Relaxed point defects in Mg2AsSbRb2 (P4mm)

Each is one defect in a periodic cell, named by the atoms that it adds and removes. Nearby atoms may have rearranged, and its site needn't be the most stable one. Unless it was free, the lattice is the bulk crystal's, which may come from another functional.

As in place of one Rb atom (As9Mg16Rb15Sb8, charge -2), loosely relaxed in r2SCAN:
48
Lattice="0 9.4954 -8.358 9.4954 0 -8.358 -9.4954 0 -8.358" pbc="T T T"
As -0.239 9.492 -23.754
Rb -0.018 4.763 -19.917
Sb -2.376 7.118 -18.487
Sb 2.326 7.162 -18.449
Mg -2.386 4.758 -16.801
Mg -4.743 6.989 -16.793
Mg -0.015 7.127 -16.801
Mg 4.722 7.22 -16.825
Mg -2.255 9.478 -16.784
Mg -0.015 2.399 -16.706
Mg 2.34 4.766 -16.697
As -0.043 4.785 -15.365
As 4.746 5.003 -15.394
As -4.747 4.694 -15.32
As 0.049 9.491 -15.321
As -4.317 9.042 -15.233
As 3.521 1.261 -14.504
Rb -2.409 2.371 -13.9
Rb 2.375 7.156 -13.904
Rb 7.052 7.18 -13.89
Rb -7.052 7.311 -13.933
Rb -2.221 6.96 -13.831
Rb 0.174 0.195 -11.713
Rb 4.554 4.561 -11.739
Rb 4.666 0.07 -11.535
Rb 0.067 4.671 -11.544
Rb -4.806 4.768 -11.479
Rb -4.779 0.027 -11.385
Sb -7.157 2.425 -10.09
Sb 7.08 2.415 -10.083
Sb -2.389 7.141 -10.124
Sb -2.452 2.399 -9.95
Sb 2.343 7.193 -9.957
Sb 2.307 2.415 -9.945
Mg 7.03 0.022 -8.464
Mg 2.344 0.026 -8.402
Mg 4.711 2.401 -8.402
Mg -2.42 4.828 -8.39
Mg -0.076 7.167 -8.394
Mg -0.041 2.42 -8.333
Mg 2.324 4.779 -8.341
Mg -7.246 0.212 -8.186
Mg -4.948 2.534 -8.194
As 4.703 0.046 -6.996
As -0.056 4.804 -6.932
Rb -2.561 2.294 -5.585
Rb 2.359 2.39 -5.569
Rb -0.022 0.043 -3.121

As in place of one Rb atom (As9Mg16Rb15Sb8, charge -4), relaxed in r2SCAN:
48
Lattice="0 9.4954 -8.358 9.4954 0 -8.358 -9.4954 0 -8.358" pbc="T T T"
As -0.216 9.279 -23.786
Rb 0.068 4.678 -19.704
Sb -2.376 7.122 -18.636
Sb 2.37 7.171 -18.435
Mg -2.426 4.789 -16.874
Mg -4.707 7.067 -16.874
Mg -0.042 7.171 -16.875
Mg 4.776 7.171 -16.872
Mg -2.322 9.449 -16.872
Mg 7.069 9.463 -16.872
Mg 2.373 9.486 -16.77
Mg 0.314 2.372 -16.175
Mg 2.375 4.419 -16.165
As -0.227 4.972 -15.406
As 4.963 4.961 -15.428
As -4.522 9.267 -15.406
As -4.753 4.741 -15.335
As 2.376 2.372 -14.288
Rb -2.418 2.385 -13.938
Rb -7.109 7.077 -13.936
Rb -2.374 7.117 -13.888
Rb 7.122 7.121 -13.95
Rb 2.359 7.162 -13.937
Rb 0.274 0.273 -11.863
Rb 4.449 0.299 -11.869
Rb 0.296 4.446 -11.867
Rb 4.473 4.467 -11.862
Rb -4.813 0.058 -11.346
Rb -4.811 4.684 -11.314
Sb -2.373 7.116 -10.245
Sb -2.326 2.365 -10.071
Sb 7.073 2.376 -10.074
Sb 2.378 7.067 -10.076
Sb -7.123 2.37 -9.971
Sb 2.375 2.37 -9.876
Mg -2.322 4.774 -8.512
Mg -0.028 7.068 -8.513
Mg -0.005 2.368 -8.411
Mg 4.754 2.374 -8.411
Mg 2.376 4.751 -8.413
Mg -7.123 0.324 -7.807
Mg -5.058 2.372 -7.825
As 0.004 0.002 -6.977
As 4.742 0.003 -6.977
As 0.005 4.74 -6.978
Rb -2.33 2.359 -5.577
Rb 2.373 2.37 -5.61
Rb 0.068 0.062 -2.954

As in place of one Rb atom (As9Mg16Rb15Sb8, charge +1, atomic moments summing to 0.5 μB), relaxed in r2SCAN:
48
Lattice="0 9.4954 -8.358 9.4954 0 -8.358 -9.4954 0 -8.358" pbc="T T T"
Rb 4.724 9.45 -19.963
Rb -0.003 4.759 -19.925
Rb -4.731 9.489 -19.922
Sb 2.472 7.017 -18.416
Sb -2.366 7.122 -18.428
Mg -0.015 2.365 -16.857
Mg 0.031 6.98 -16.9
Mg -7.127 9.478 -16.858
Mg 7.139 9.468 -16.856
Mg -2.391 4.715 -16.81
Mg -4.776 7.104 -16.812
Mg 2.657 9.343 -16.759
Mg 2.393 4.677 -16.748
Mg 4.813 7.041 -16.742
As 0.004 -0.001 -15.523
As -4.789 4.706 -15.439
As -0.014 4.71 -15.386
As -4.78 9.481 -15.392
As 4.726 4.727 -15.27
As 4.836 9.455 -15.315
Rb -2.404 7.094 -14.033
Rb 2.226 2.222 -13.881
Rb 2.398 7.037 -13.928
Rb -7.28 7.294 -13.852
Rb -2.198 2.21 -13.847
Rb 7.292 7.288 -13.815
Rb -4.765 4.733 -11.664
Rb -0.044 4.723 -11.603
Rb 4.737 4.734 -11.531
Rb -0.006 9.486 -11.522
Sb -7.13 2.366 -10.136
Sb 7.068 2.362 -10.135
Sb -2.476 2.472 -10.058
Sb -2.395 7.101 -10.145
Sb 2.364 7.064 -10.136
Sb 2.317 2.313 -10.046
As 0.385 0.349 -9.869
Mg -2.499 0.031 -8.554
Mg -0.026 7.136 -8.5
Mg 4.815 2.317 -8.358
Mg -4.813 2.392 -8.396
Mg -0.151 2.647 -8.413
Mg -2.455 4.809 -8.389
Mg 2.317 4.812 -8.357
As 0.059 0.054 -7.336
As -0.04 4.831 -6.963
Rb -2.456 2.397 -5.577
Rb 2.39 2.392 -5.596

As in place of one Rb atom (As9Mg16Rb15Sb8, charge -1, atomic moments summing to 0.5 μB), relaxed in r2SCAN:
48
Lattice="0 9.4954 -8.358 9.4954 0 -8.358 -9.4954 0 -8.358" pbc="T T T"
Rb -0.043 4.786 -19.918
Sb -2.389 7.133 -18.494
Sb 2.335 7.162 -18.425
Mg -2.39 4.768 -16.801
Mg -4.705 7.033 -16.782
Mg -0.025 7.135 -16.801
Mg 4.72 7.199 -16.809
Mg -2.292 9.449 -16.782
Mg -0.023 2.427 -16.722
Mg 2.317 4.768 -16.723
As -0.165 0.019 -15.383
As -0.041 4.786 -15.375
As 4.727 4.914 -15.384
As -4.737 4.736 -15.309
As 0.007 9.482 -15.309
As -4.293 9.033 -15.001
As 3.52 1.231 -14.62
Rb -2.376 2.391 -13.9
Rb 2.352 7.122 -13.9
Rb 7.067 7.175 -13.916
Rb -7.124 7.25 -13.919
Rb -2.174 6.919 -13.767
Rb 0.14 0.184 -11.668
Rb 4.562 4.602 -11.669
Rb -4.784 0.032 -11.513
Rb 4.647 0.098 -11.512
Rb 0.081 4.665 -11.514
Rb -4.781 4.808 -11.512
Sb -7.19 2.436 -10.153
Sb 7.08 2.409 -10.069
Sb -2.393 7.137 -10.09
Sb -2.471 2.374 -9.944
Sb 2.324 2.423 -9.918
Sb 2.372 7.215 -9.947
Mg 7.043 0.025 -8.451
Mg 2.344 0.022 -8.383
Mg 4.724 2.4 -8.383
Mg -4.953 2.559 -8.35
Mg -2.409 4.808 -8.386
Mg -0.062 7.155 -8.385
Mg -7.303 0.201 -8.35
Mg -0.043 2.4 -8.328
Mg 2.345 4.789 -8.328
As 4.719 0.026 -6.97
As -0.051 4.795 -6.939
Rb -2.503 2.372 -5.561
Rb 2.352 2.392 -5.591
Rb -0.058 0.034 -3.152

As in place of one Rb atom (As9Mg16Rb15Sb8, charge -3, atomic moments summing to 0.5 μB), relaxed in r2SCAN:
48
Lattice="0 9.4954 -8.358 9.4954 0 -8.358 -9.4954 0 -8.358" pbc="T T T"
As -0.211 9.288 -23.788
Rb 0.032 4.714 -19.757
Sb -2.373 7.12 -18.511
Sb 2.367 7.126 -18.395
Mg 4.793 7.162 -16.857
Mg 7.074 9.446 -16.857
Mg -2.409 4.758 -16.811
Mg -4.736 7.089 -16.811
Mg -0.011 7.149 -16.811
Mg -2.339 9.48 -16.811
Mg 2.371 9.476 -16.741
Mg 0.237 2.33 -16.392
Mg 2.416 4.482 -16.368
As 4.958 4.95 -15.431
As -4.741 4.754 -15.306
As -0.129 4.868 -15.35
As -4.619 9.37 -15.35
As -0.008 9.484 -15.305
As 4.748 9.491 -15.331
As 2.372 2.373 -14.409
Rb -2.373 2.353 -13.925
Rb -7.142 7.125 -13.925
Rb -2.374 7.119 -13.916
Rb 2.392 7.114 -13.927
Rb 7.122 7.119 -13.902
Rb 0.255 0.251 -11.802
Rb 4.494 4.489 -11.803
Rb 4.524 0.221 -11.724
Rb 0.225 4.52 -11.726
Rb -4.778 0.027 -11.401
Rb -4.792 4.701 -11.403
Sb -2.374 7.12 -10.256
Sb -7.12 2.367 -10.081
Sb -2.365 2.365 -10.037
Sb 7.114 2.379 -10.035
Sb 2.382 7.113 -10.037
Sb 2.375 2.37 -9.867
Mg -2.326 4.793 -8.5
Mg -0.045 7.077 -8.5
Mg -0.014 2.368 -8.381
Mg 4.763 2.374 -8.382
Mg 2.376 4.762 -8.384
Mg -7.164 0.259 -8.008
Mg -4.983 2.412 -8.036
As -0.001 4.748 -6.974
Rb -2.376 2.392 -5.566
Rb 2.373 2.371 -5.602
Rb 0.046 0.041 -3.046

As in place of one Mg atom (As9Mg15Rb16Sb8, charge +1), relaxed in r2SCAN:
48
Lattice="0 9.4954 -8.358 9.4954 0 -8.358 -9.4954 0 -8.358" pbc="T T T"
As -0.09 9.491 -23.722
Rb 0.009 4.726 -19.883
Rb -4.706 9.489 -19.884
Rb 0.021 9.493 -19.88
Rb 4.734 9.492 -19.88
Sb -2.355 7.109 -18.431
Sb 2.38 7.075 -18.42
Mg -0.058 2.392 -16.75
Mg -2.37 4.746 -16.77
Mg 0.01 7.109 -16.769
Mg 4.745 7.108 -16.767
Mg 2.378 9.493 -16.781
Mg 7.048 9.49 -16.813
Mg 2.38 4.752 -16.698
Mg -4.68 7.101 -16.75
As -7.121 9.492 -16.726
As 4.731 9.488 -15.364
As 0 4.74 -15.334
As 4.753 4.74 -15.34
As -4.74 4.751 -15.335
Rb 2.375 2.319 -13.944
Rb -2.389 2.371 -13.913
Rb -2.35 7.12 -13.914
Rb 2.379 7.149 -13.909
Rb 7.113 7.111 -13.911
Rb -7.114 7.171 -13.944
Rb -4.741 4.723 -11.524
Rb 0.002 4.767 -11.527
Rb 4.747 4.763 -11.526
Sb -2.353 2.38 -10.069
Sb 2.377 2.416 -10.062
Sb 7.111 2.382 -10.072
Sb -2.386 7.107 -10.068
Sb -7.112 2.3 -10.004
Sb 2.374 7.189 -10.004
Mg -2.295 0 -8.453
Mg -4.677 2.391 -8.391
Mg 0.011 2.383 -8.41
Mg 4.746 2.382 -8.412
Mg -2.37 4.744 -8.412
Mg -0.062 7.097 -8.391
Mg 2.375 4.738 -8.339
As -4.649 0 -7.003
As 0.026 0.004 -7.008
As 0.001 4.752 -6.979
Rb 2.376 2.342 -5.551
Rb -2.358 2.38 -5.552
Rb -0.032 0 -3.17

Sb in place of one Rb atom (As8Mg16Rb15Sb9, charge +2), relaxed in r2SCAN:
48
Lattice="0 9.4954 -8.358 9.4954 0 -8.358 -9.4954 0 -8.358" pbc="T T T"
As 0.001 9.493 -23.887
Rb 0.007 4.769 -19.947
Rb 4.726 9.489 -19.947
Sb 2.349 7.139 -18.418
Sb -2.325 7.17 -18.412
Mg 0.006 2.351 -16.862
Mg 7.143 9.491 -16.862
Mg -2.359 4.686 -16.77
Mg 2.379 4.68 -16.754
Mg -4.806 7.131 -16.769
Mg 4.811 7.114 -16.755
Mg 0.012 6.874 -16.742
Mg 2.62 9.48 -16.745
As 0 9.494 -15.743
As -4.746 4.745 -15.457
As 4.75 4.744 -15.369
As 0.007 4.663 -15.335
As 4.83 9.487 -15.337
Rb -2.438 7.053 -13.954
Rb -2.211 2.209 -13.861
Rb 2.45 7.043 -13.93
Rb -7.287 7.284 -13.859
Rb 2.205 2.204 -13.843
Rb 7.288 7.286 -13.839
Rb -4.724 0.001 -11.586
Rb -4.75 4.743 -11.617
Rb 0 4.721 -11.589
Rb 4.747 4.747 -11.543
Rb 0.002 9.493 -11.549
Sb -0.007 0.001 -10.142
Sb -2.351 2.342 -10.063
Sb 2.324 2.323 -10.05
Sb -7.097 2.388 -10.147
Sb 7.104 2.392 -10.138
Sb -2.39 7.099 -10.14
Sb 2.399 7.099 -10.141
Mg -7.142 -0.001 -8.506
Mg 0.001 7.14 -8.505
Mg -2.621 0.006 -8.379
Mg -4.811 2.373 -8.394
Mg 4.808 2.359 -8.413
Mg -0.011 2.62 -8.382
Mg -2.375 4.807 -8.394
Mg 2.362 4.806 -8.412
As -4.832 0.004 -6.975
As -0.005 4.83 -6.976
Rb -2.449 2.448 -5.574
Rb 2.439 2.436 -5.589

Sb in place of one Rb atom (As8Mg16Rb15Sb9, charge -2), loosely relaxed in r2SCAN:
48
Lattice="0 9.4954 -8.358 9.4954 0 -8.358 -9.4954 0 -8.358" pbc="T T T"
As -0.221 9.442 -23.78
Rb -0.014 4.759 -19.875
Sb -2.387 7.129 -18.46
Sb 2.325 7.132 -18.402
Mg -2.377 4.76 -16.772
Mg -4.786 6.974 -16.85
Mg -0.017 7.122 -16.772
Mg 4.746 7.196 -16.818
Mg 0.033 2.382 -16.641
Mg 2.364 4.716 -16.643
As -4.508 9.25 -15.544
As 4.798 4.97 -15.419
As -4.758 4.734 -15.307
As -0.05 4.795 -15.326
Sb 3.322 1.429 -14.212
Rb -2.405 2.359 -13.911
Rb -2.353 7.097 -13.917
Rb 2.385 7.15 -13.909
Rb 7.065 7.176 -13.881
Rb -7.06 7.259 -13.918
Rb 0.249 0.2 -11.772
Rb 4.546 4.495 -11.775
Rb 0.078 4.667 -11.608
Rb -4.801 4.757 -11.463
Rb -4.776 0.026 -11.378
Rb 4.728 0.017 -11.31
Sb -2.385 7.13 -10.166
Sb -7.158 2.408 -10.072
Sb -2.393 2.426 -10.022
Sb 7.109 2.42 -10.044
Sb 2.318 7.136 -10.025
Sb 2.326 2.42 -9.914
Mg -2.231 0.033 -8.492
Mg 7.046 0 -8.462
Mg 2.328 0.021 -8.384
Mg 4.724 2.417 -8.383
Mg -2.393 4.824 -8.42
Mg -0.078 7.137 -8.42
Mg -0.033 2.434 -8.345
Mg 2.311 4.778 -8.345
Mg -7.208 0.144 -8.244
Mg -4.896 2.464 -8.243
As 4.703 0.042 -6.999
As 0.01 0.008 -6.95
As -0.054 4.799 -6.923
Rb -2.513 2.309 -5.562
Rb 2.355 2.39 -5.567
Rb -0.011 0.049 -3.103

Sb in place of one Rb atom (As8Mg16Rb15Sb9, charge -4), relaxed in r2SCAN:
48
Lattice="0 9.4954 -8.358 9.4954 0 -8.358 -9.4954 0 -8.358" pbc="T T T"
As -0.218 9.287 -23.809
Rb 0.043 4.689 -19.745
Sb -2.387 7.115 -18.645
Sb 2.358 7.136 -18.397
Mg -2.438 4.799 -16.863
Mg -4.706 7.07 -16.864
Mg -0.066 7.165 -16.865
Mg 4.777 7.165 -16.865
Mg -2.337 9.434 -16.864
Mg 7.059 9.447 -16.864
Mg 2.361 9.473 -16.726
Mg 0.233 2.369 -16.313
Mg 2.364 4.476 -16.291
As 4.946 4.951 -15.452
As -0.229 4.957 -15.428
As -4.543 9.275 -15.424
As -4.755 4.749 -15.31
As -0.019 9.483 -15.309
As 4.742 9.485 -15.314
Sb 2.357 2.372 -14.096
Rb 7.11 7.116 -13.961
Rb -2.339 2.382 -13.924
Rb -2.385 7.116 -13.892
Rb 2.35 7.065 -13.926
Rb -7.122 7.162 -13.925
Rb 0.22 0.227 -11.778
Rb 4.491 0.243 -11.767
Rb 0.234 4.496 -11.763
Rb 4.51 4.513 -11.773
Rb -4.815 0.047 -11.392
Rb -4.813 4.689 -11.362
Sb -2.386 7.115 -10.258
Sb -7.13 2.368 -10.013
Sb -2.365 2.364 -10.038
Sb 7.093 2.373 -10.034
Sb 2.368 7.095 -10.038
Sb 2.362 2.368 -9.824
Mg -2.334 4.784 -8.506
Mg -0.051 7.069 -8.506
Mg -0.026 2.366 -8.366
Mg 4.751 2.37 -8.366
Mg 2.364 4.758 -8.37
Mg -7.134 0.265 -7.928
Mg -5.009 2.372 -7.944
As -0.016 4.749 -6.956
Rb -2.431 2.358 -5.565
Rb 2.359 2.368 -5.6
Rb 0.046 0.048 -3.002

Sb in place of one Rb atom (As8Mg16Rb15Sb9, charge -1, atomic moments summing to 0.4 μB), loosely relaxed in r2SCAN:
48
Lattice="0 9.4954 -8.358 9.4954 0 -8.358 -9.4954 0 -8.358" pbc="T T T"
As -0.1 9.448 -23.752
Rb -0.03 4.776 -19.854
Sb 2.339 7.127 -18.374
Sb -2.408 7.154 -18.422
Mg -2.381 4.764 -16.756
Mg -4.798 7.004 -16.84
Mg -0.018 7.126 -16.756
Mg 4.743 7.168 -16.791
Mg 0.067 2.386 -16.653
Mg 2.36 4.678 -16.651
As -4.631 9.374 -15.468
As 4.794 4.849 -15.392
As -4.758 4.766 -15.298
As -0.045 4.79 -15.33
Sb 3.132 1.597 -14.304
Rb -2.365 2.378 -13.907
Rb -2.364 7.109 -13.901
Rb 2.368 7.11 -13.91
Rb -7.109 7.232 -13.896
Rb 7.088 7.154 -13.877
Rb 0.194 0.166 -11.672
Rb 4.58 4.552 -11.674
Rb 0.094 4.651 -11.606
Rb -4.768 0.019 -11.479
Rb -4.781 4.779 -11.492
Rb 4.69 0.055 -11.408
Sb -7.154 2.405 -10.138
Sb -2.386 7.132 -10.111
Sb 2.335 7.121 -10.051
Sb -2.379 2.412 -10.049
Sb 7.113 2.407 -10.018
Sb 2.341 2.405 -9.892
Mg -2.26 0.049 -8.483
Mg 2.343 0.011 -8.361
Mg 7.073 0.003 -8.436
Mg -7.195 0.099 -8.411
Mg -4.853 2.445 -8.402
Mg 4.734 2.402 -8.361
Mg -2.369 4.791 -8.414
Mg -0.045 7.114 -8.414
Mg -0.023 2.419 -8.337
Mg 2.326 4.768 -8.337
As 4.737 0.009 -6.958
As -0.022 0.008 -6.94
As -0.044 4.789 -6.921
Rb 2.358 2.388 -5.573
Rb -2.487 2.36 -5.54
Rb -0.034 0.03 -3.136

Sb in place of one Rb atom (As8Mg16Rb15Sb9, charge -3, atomic moments summing to 0.4 μB), relaxed in r2SCAN:
48
Lattice="0 9.4954 -8.358 9.4954 0 -8.358 -9.4954 0 -8.358" pbc="T T T"
As -0.217 9.305 -23.809
Rb 0.015 4.719 -19.778
Sb -2.385 7.117 -18.523
Sb 2.353 7.108 -18.376
Mg 4.787 7.151 -16.857
Mg 7.058 9.437 -16.86
Mg -2.43 4.766 -16.808
Mg -4.739 7.093 -16.806
Mg -0.032 7.142 -16.806
Mg -2.343 9.468 -16.807
Mg 2.362 9.465 -16.708
Mg 0.152 2.336 -16.496
Mg 2.399 4.512 -16.427
As 4.944 4.926 -15.452
As -0.147 4.852 -15.375
As -4.626 9.382 -15.372
As -4.749 4.761 -15.287
As -0.022 9.472 -15.287
As 4.746 9.474 -15.315
Sb 2.344 2.386 -14.159
Rb -2.33 2.348 -13.913
Rb 2.38 7.045 -13.916
Rb -2.385 7.116 -13.925
Rb 7.11 7.116 -13.908
Rb -7.152 7.182 -13.917
Rb 0.203 0.203 -11.729
Rb 4.515 0.21 -11.688
Rb 0.212 4.527 -11.684
Rb 4.523 4.533 -11.729
Rb -4.786 0.019 -11.419
Rb -4.8 4.701 -11.425
Sb -2.384 7.115 -10.263
Sb -7.135 2.368 -10.086
Sb -2.381 2.357 -10.029
Sb 7.104 2.379 -10.028
Sb 2.374 7.123 -10.021
Sb 2.364 2.366 -9.815
Mg -2.331 4.794 -8.502
Mg -0.058 7.081 -8.5
Mg 2.365 4.766 -8.354
Mg -0.028 2.367 -8.349
Mg 4.753 2.369 -8.347
Mg -7.171 0.233 -8.06
Mg -4.929 2.403 -8.13
As -0.019 4.758 -6.958
Rb -2.435 2.391 -5.556
Rb 2.362 2.369 -5.595
Rb 0.034 0.032 -3.068

Rb in place of one As atom (As7Mg16Rb17Sb8, charge +2), loosely relaxed in r2SCAN:
48
Lattice="0 9.4954 -8.358 9.4954 0 -8.358 -9.4954 0 -8.358" pbc="T T T"
Rb 0.004 4.802 -19.966
Rb -4.691 9.494 -19.962
Rb 4.695 9.486 -19.961
Rb 0.002 9.486 -19.336
Sb -2.38 7.108 -18.422
Sb 2.384 7.107 -18.405
Mg -0.002 2.595 -17.011
Mg -6.905 9.488 -17.003
Mg 6.909 9.493 -17.001
Mg -2.393 4.751 -16.81
Mg 2.389 4.756 -16.791
Mg -4.741 7.102 -16.812
Mg 4.739 7.108 -16.793
Mg -2.411 9.488 -16.751
Mg 2.412 9.494 -16.751
Mg -0.002 7.078 -16.749
As -4.75 4.745 -15.407
As -0.002 4.695 -15.358
As 4.752 4.746 -15.403
As -4.792 9.491 -15.362
As 0.001 9.491 -15.397
Rb 0.008 0.042 -14.251
Rb -2.634 2.629 -13.861
Rb 2.624 2.619 -13.87
Rb -6.874 6.867 -13.868
Rb 6.89 6.883 -13.877
Rb -2.356 7.135 -13.929
Rb 2.346 7.149 -13.934
Rb -0.002 4.692 -11.601
Rb -4.746 4.744 -11.462
Rb 4.75 4.746 -11.516
Rb 0.002 9.49 -11.549
Sb -7.099 2.39 -10.128
Sb 2.382 2.376 -10.067
Sb 7.104 2.388 -10.15
Sb -2.391 7.098 -10.13
Sb 2.391 7.101 -10.149
Sb -2.382 2.378 -10.049
Mg 0.003 6.916 -8.634
Mg 4.74 2.387 -8.454
Mg 2.388 4.737 -8.456
Mg -4.734 2.383 -8.434
Mg 0.005 2.407 -8.394
Mg -2.382 4.734 -8.436
As 4.793 0.001 -7.003
As 0.004 4.788 -7.005
Rb -2.342 2.343 -5.577
Rb 2.357 2.354 -5.572

Rb in place of one As atom (As7Mg16Rb17Sb8, charge +4), relaxed in r2SCAN:
48
Lattice="0 9.4954 -8.358 9.4954 0 -8.358 -9.4954 0 -8.358" pbc="T T T"
Rb 0.007 4.874 -20.037
Rb 4.624 9.486 -20.03
Rb -0.001 9.491 -19.625
Sb -2.385 7.106 -18.401
Sb 2.383 7.11 -18.398
Mg 0.002 3.022 -17.144
Mg -6.473 9.494 -17.142
Mg 6.483 9.491 -17.135
Mg 0 7.136 -16.756
Mg -2.357 9.492 -16.756
Mg 2.357 9.493 -16.757
Mg -2.441 4.809 -16.708
Mg 2.442 4.81 -16.712
Mg -4.683 7.052 -16.708
Mg 4.684 7.054 -16.712
Rb 0.015 0.02 -15.45
As 0 9.492 -15.358
As -4.748 4.745 -15.286
As 4.749 4.747 -15.293
As -0.002 4.766 -15.292
As -4.726 9.491 -15.293
Rb 2.584 2.582 -13.851
Rb -6.92 6.918 -13.853
Rb 6.92 6.916 -13.858
Rb -2.576 2.576 -13.849
Rb -2.317 7.178 -13.846
Rb 2.318 7.176 -13.85
Rb -4.618 -0.001 -11.677
Rb -0.003 4.618 -11.672
Rb -4.748 4.745 -11.475
Rb 4.749 4.745 -11.473
Rb 0.002 9.493 -11.532
Sb -7.125 2.37 -9.998
Sb -2.38 2.38 -10.04
Sb 2.386 2.382 -10.045
Sb 7.128 2.364 -9.998
Sb -2.369 7.122 -9.996
Sb 2.369 7.125 -9.998
Mg 0 6.481 -8.775
Mg -4.682 2.439 -8.354
Mg 0.002 2.353 -8.398
Mg 4.683 2.437 -8.351
Mg -2.439 4.68 -8.356
Mg 2.44 4.68 -8.352
As 4.727 0.001 -6.936
As 0.003 4.723 -6.937
Rb -2.318 2.315 -5.494
Rb 2.317 2.314 -5.488

Rb in place of one As atom (As7Mg16Rb17Sb8, charge -2, atomic moments summing to 0.8 μB), relaxed in r2SCAN:
48
Lattice="0 9.4954 -8.358 9.4954 0 -8.358 -9.4954 0 -8.358" pbc="T T T"
Rb -0.22 9.167 -22.294
Rb 0.018 4.761 -19.926
Sb -2.359 7.141 -18.492
Sb 2.394 7.129 -18.411
Mg -2.341 4.734 -16.905
Mg -4.761 7.152 -16.903
Mg 4.795 7.165 -16.855
Mg 2.32 4.708 -16.849
Mg -0.08 2.219 -16.723
Mg -0.005 7.104 -16.749
Mg -7.259 9.405 -16.738
Mg -2.397 9.492 -16.734
As 4.731 4.742 -15.482
As -4.712 4.78 -15.472
As -0.025 4.778 -15.416
As -4.727 9.466 -15.398
Rb -2.378 7.108 -13.981
Rb 2.362 7.109 -14.018
Rb 2.505 2.525 -13.945
Rb -2.522 2.623 -13.89
Rb 6.811 6.84 -13.91
Rb -6.844 6.946 -13.888
Rb -4.726 0.025 -11.57
Rb 4.692 0.034 -11.596
Rb 0.029 4.672 -11.604
Rb 4.72 4.708 -11.602
Rb -4.746 4.735 -11.448
Rb 0.056 0.081 -10.848
Sb 7.087 2.423 -10.271
Sb 2.433 7.079 -10.287
Sb -7.141 2.351 -10.152
Sb -2.366 7.126 -10.205
Sb -2.376 2.398 -10.028
Sb 2.412 2.41 -10.002
Mg -4.792 2.322 -8.477
Mg 4.815 2.377 -8.49
Mg -2.334 4.801 -8.486
Mg 2.383 4.815 -8.494
Mg 0.066 7.21 -8.473
Mg 7.218 0.054 -8.45
Mg 2.443 0.027 -8.342
Mg 0.026 2.451 -8.336
As 0.013 0.016 -7.026
As 4.788 0.01 -7.005
As 0.016 4.803 -6.999
Rb -2.389 2.369 -5.657
Rb 2.418 2.414 -5.617
Rb 0.01 0.006 -3.214

Rb in place of one As atom (As7Mg16Rb17Sb8, charge +3, atomic moments summing to 0.5 μB), relaxed in r2SCAN:
48
Lattice="0 9.4954 -8.358 9.4954 0 -8.358 -9.4954 0 -8.358" pbc="T T T"
Rb 0.005 4.853 -20.012
Rb -4.642 9.49 -20.006
Rb 4.645 9.485 -20.004
Rb 0.001 9.489 -19.554
Sb -2.379 7.106 -18.411
Sb 2.38 7.109 -18.402
Mg 0.003 2.864 -17.094
Mg -6.648 9.486 -17.077
Mg 6.648 9.483 -17.077
Mg -4.7 7.072 -16.751
Mg 0 7.122 -16.759
Mg -2.366 9.488 -16.762
Mg 2.369 9.493 -16.762
Mg -2.422 4.79 -16.747
Mg 2.422 4.793 -16.742
Mg 4.701 7.074 -16.745
As 0.001 9.489 -15.366
As -4.751 4.745 -15.333
As -0.002 4.75 -15.324
As 4.752 4.746 -15.335
As -4.736 9.491 -15.329
Rb -0.001 0.07 -14.897
Rb -6.906 6.899 -13.852
Rb 6.912 6.903 -13.86
Rb -2.331 7.161 -13.884
Rb 2.329 7.166 -13.889
Rb -2.606 2.6 -13.839
Rb 2.602 2.595 -13.848
Rb 0 4.645 -11.639
Rb -4.749 4.747 -11.473
Rb 4.751 4.745 -11.491
Rb 0.001 9.49 -11.518
Sb -7.105 2.382 -10.056
Sb 2.384 2.376 -10.06
Sb 7.112 2.377 -10.061
Sb -2.388 7.099 -10.066
Sb 2.388 7.102 -10.069
Sb -2.378 2.375 -10.045
Mg 0 6.667 -8.7
Mg -4.696 2.414 -8.386
Mg 0.005 2.362 -8.404
Mg 4.7 2.414 -8.392
Mg -2.412 4.697 -8.39
Mg 2.416 4.696 -8.395
As 4.738 0.001 -6.969
As 0.004 4.73 -6.973
Rb -2.324 2.325 -5.531
Rb 2.33 2.329 -5.529

Rb in place of one As atom (As7Mg16Rb17Sb8, charge +1, atomic moments summing to 0.4 μB), loosely relaxed in r2SCAN:
48
Lattice="0 9.4954 -8.358 9.4954 0 -8.358 -9.4954 0 -8.358" pbc="T T T"
Rb 0.014 4.773 -19.945
Rb 4.721 9.476 -19.942
Rb 0.001 9.486 -19.283
Sb -2.372 7.117 -18.453
Sb 2.385 7.107 -18.401
Mg -0.125 2.474 -16.921
Mg -2.396 4.746 -16.854
Mg -4.745 7.1 -16.853
Mg -7.02 9.369 -16.909
Mg 2.35 4.731 -16.802
Mg 4.763 7.146 -16.801
Mg -0.012 7.076 -16.744
Mg -2.413 9.479 -16.744
As -4.75 4.745 -15.435
As -0.03 4.712 -15.365
As 4.751 4.747 -15.44
As -4.772 9.464 -15.366
As 0.001 9.491 -15.402
Rb 0.011 0.037 -14.12
Rb 2.357 7.139 -13.981
Rb -2.63 2.624 -13.873
Rb 2.608 2.599 -13.916
Rb -6.874 6.869 -13.875
Rb 6.908 6.902 -13.925
Rb -2.374 7.115 -13.918
Rb -4.719 0.008 -11.584
Rb -0.013 4.719 -11.583
Rb 4.75 4.75 -11.592
Rb 0.001 9.491 -11.566
Rb -4.746 4.745 -11.402
Sb 7.059 2.433 -10.254
Sb 2.434 7.06 -10.25
Sb -7.156 2.335 -10.062
Sb 2.373 2.368 -10.1
Sb -2.337 7.155 -10.062
Sb -2.381 2.379 -10.046
Mg 7.026 0.122 -8.551
Mg 4.745 2.39 -8.498
Mg 2.392 4.742 -8.498
Mg 0.123 7.027 -8.545
Mg 2.415 0.009 -8.387
Mg -4.757 2.345 -8.444
Mg 0.014 2.41 -8.388
Mg -2.346 4.758 -8.445
As 4.773 0.03 -7.009
As 0.031 4.771 -7.01
Rb -2.353 2.354 -5.626
Rb 2.375 2.373 -5.561
